Relaxed surfaces of GaAlAs2 (P-4m2)

Miller indices refer to the conventional cell with roughly a = 4.1 Å, c = 5.7 Å. A slab's termination, or an adsorbate's site, needn't be the most stable one. Unless it was free, the lattice is the bulk crystal's, which may come from another functional.

A (311) slab (9 Al, 18 As and 9 Ga atoms), relaxed in r2SCAN+rVV10 with the first 14 atoms held:
36
Lattice="6.9244 0 0 0.0124 10.5826 0 0 0 24.7436" pbc="T T F"
Al 5.774 5.293 10.365
As 0.012 9.827 10.674
Ga 4.625 9.072 10.982
As 5.769 3.027 11.291
Al 3.462 2.269 11.6
As 4.624 6.803 11.909
Ga 2.312 6.049 12.217
As 3.457 0.003 12.525
Al 1.162 9.829 12.835
As 2.311 3.78 13.144
Ga 6.924 3.026 13.452
As 1.157 7.563 13.76
Al 5.774 6.806 14.069
As 6.923 0.757 14.379
As 6.7 9.044 6.943
As 6.085 0.887 7.325
Ga 4.934 7.665 7.829
As 4.881 5.246 8.006
Al 3.904 0.744 8.313
Ga 2.731 4.693 8.89
As 3.305 9.078 8.856
Al 0.982 8.398 9.019
As 2.339 2.317 9.346
Ga 6.863 1.46 9.655
As 1.135 6.121 9.989
Ga 4.564 0.135 14.752
As 5.713 4.497 14.954
Al 3.368 3.749 15.401
As 4.603 8.395 15.541
Ga 2.376 7.499 16.05
Al 1.528 0.406 16.244
As 3.606 1.562 16.465
Ga 0.184 5.486 16.692
Al 6.402 7.878 17.048
As 2.512 5.272 17.099
As 1.391 9.108 17.719

A (311) slab (9 Al, 18 As and 9 Ga atoms), relaxed in r2SCAN+rVV10 with the first 14 atoms held:
36
Lattice="6.9244 0 0 0.0124 10.5826 0 0 0 24.7448" pbc="T T F"
Ga 2.312 6.049 10.366
As 3.457 0.003 10.674
Al 1.162 9.829 10.984
As 2.311 3.78 11.293
Ga 6.924 3.026 11.601
As 1.157 7.563 11.909
Al 5.774 6.806 12.218
As 6.923 0.757 12.528
Ga 4.612 0.003 12.836
As 5.769 4.54 13.144
Al 3.462 3.782 13.453
As 4.624 8.316 13.762
Ga 2.312 7.562 14.071
As 3.457 1.516 14.379
As 3.267 9.796 6.946
As 2.59 1.624 7.343
Al 1.475 8.41 7.815
As 1.455 5.986 7.984
Ga 0.425 1.481 8.324
Al 6.223 5.438 8.865
As 6.766 9.805 8.862
Ga 4.429 9.131 9.037
As 5.802 3.072 9.334
Al 3.429 2.217 9.655
As 4.614 6.852 9.988
Al 1.11 0.867 14.757
As 2.23 5.245 14.954
Ga 6.807 4.473 15.411
As 1.128 9.132 15.548
Al 5.809 8.254 16.04
Ga 4.991 1.151 16.237
As 0.145 2.298 16.477
Al 3.636 6.165 16.691
As 5.959 6.016 17.087
Ga 2.926 8.547 17.061
As 4.813 9.856 17.69
